Computed properties of PtSe2Cl6 (P-1)

PtSe2Cl6 was derived from PtSe2Br6 (P-1; itself a constructed crystal) by replacing Br by Cl.

Method
The geometry is from rVV10 (our DFT code, 420 eV cutoff) under symmetry constraints. Values from the hybrid HSE06+D3(BJ) (our DFT code) and the machine-learned potential PET-OMat-S+D3(BJ) follow a separate relaxation.

Computing times, on virtual CPUs of a shared AMD EPYC server
Method | k-points | One run
rVV10 (our DFT code) | 6×4×3 | 52 s on 1 CPU
r2SCANh (our DFT code) | 3×2×2 | 54 s on 1 CPU
HSE06+D3(BJ) (our DFT code) | 4×3×2 | 73 s on 1 CPU
PET-OMat-S+D3(BJ) | n/a | under 1 s on 1 CPU
One run is the wall time to compute the 9-atom cell from scratch, at fixed geometry with those k-points, plus any analysis of its bands, orbitals and charges, which differs between methods. Semilocal runs correct the energies, forces and stresses of HSE06+D3(BJ) (our DFT code) for a coarse k-mesh, and a single run's time leaves them out.

The cell's proportions changed by 24% as it relaxed. Spin-orbit coupling is left out of the properties listed below, though the crystal holds Pt. HSE06+D3(BJ) (our DFT code): In tests on layered crystals, this functional made a layer's own lattice about 1% too small, and put the layers about 3% too close. The HSE06+D3(BJ) k-mesh is coarse, which can put its gap about 0.05 eV off.

Properties
Method | Band gap (eV) | Formation energy (eV/atom) | Volume per atom (Å³) | Bulk modulus (GPa)
rVV10 | 1.49 | −0.503 | 26.66 | 16
HSE06+D3(BJ) | 2.99 | −0.460 | 26.30 | n/a
PET-OMat-S+D3(BJ) | n/a | −0.590 | 26.86 | 11

In rVV10 the gap is direct; the valence edge is mainly Pt d and Cl p; the conduction edge is mainly Se p and Cl p. r2SCAN+D3(BJ) in the program VASP has no result, as it relaxes the parent to another structure. r2SCAN+D3(BJ) in our DFT code has no result, as it relaxes the parent to another structure.

Stability
At 0 K, rVV10 finds no imaginary vibration at the zone centre.

Structure
data_PtSe2Cl6
_symmetry_space_group_name_H-M 'P-1'
_symmetry_Int_Tables_number 2
_cell_length_a 4.959
_cell_length_b 6.135
_cell_length_c 8.275
_cell_angle_alpha 103.13
_cell_angle_beta 95.55
_cell_angle_gamma 98.88
loop_
_atom_site_label
_atom_site_fract_x
_atom_site_fract_y
_atom_site_fract_z
Se1 0.3345 0.2773 0.2122
Cl1 0.0917 0.5616 0.235
Cl2 0.2814 0.1974 0.4556
Cl3 0.32 0.0816 0.8216
Pt1 0 0 0